Relaxed surfaces of CdAs2 (I4122)

Miller indices refer to the conventional cell with roughly a = 8.0 Å, c = 4.7 Å. A slab's termination, or an adsorbate's site, needn't be the most stable one. Unless it was free, the lattice is the bulk crystal's, which may come from another functional.

A (411) slab (36 As and 18 Cd atoms), relaxed in r2SCAN+rVV10 with the first 20 atoms held:
54
Lattice="8.9252 0 0 -0.2137 9.1184 0 0 0 29.6661" pbc="T T F"
Cd 6.29 0.535 11.913
As 0.497 8.632 12.471
As 0.203 3.28 12.676
As 2.945 0.263 13.045
As 5.066 3.681 12.983
Cd 3.442 6.819 13.234
Cd 2.635 2.834 13.674
As 5.98 1.814 14.232
As 5.473 5.58 14.436
As 1.411 5.981 14.743
As 8.215 2.562 14.805
Cd 0 0 14.994
Cd 7.904 5.134 15.434
As 2.325 4.113 15.992
As 1.818 7.88 16.197
As 6.68 8.281 16.504
As 4.559 4.862 16.565
Cd 5.27 2.3 16.755
Cd 4.249 7.434 17.195
As 7.594 6.413 17.753
As 5.216 2.535 6.8
As 2.04 4.898 6.964
As 3.004 2.693 7.41
As 6.834 5.933 7.45
Cd 4.369 5.437 8.037
Cd 5.574 0.354 8.142
As 7.596 3.985 8.693
As 7.188 7.774 9.006
As 0.95 4.799 9.156
As 3.186 8.27 9.399
Cd 1.917 2.474 9.916
Cd 0.732 7.393 9.97
As 4.045 6.344 10.645
As 3.847 1.001 10.915
As 8.727 1.384 11.21
Cd 7.038 4.465 11.228
As 6.305 7.082 11.189
As 7.401 1.086 17.966
As 0.897 7.204 18.36
As 3.238 1.512 18.525
Cd 1.543 4.581 18.499
Cd 0.832 0.644 19.314
As 4.194 8.672 19.494
As 3.581 3.471 19.947
Cd 6.132 3.193 20.02
As 6.535 0.425 20.166
As 8.586 3.846 20.3
Cd 7.146 7.052 20.402
Cd 1.525 6.654 21.472
As 0.472 1.956 21.625
As 3.927 7.503 21.652
As 8.28 5.492 22.096
As 2.583 3.073 22.186
Cd 3.49 0.722 22.333
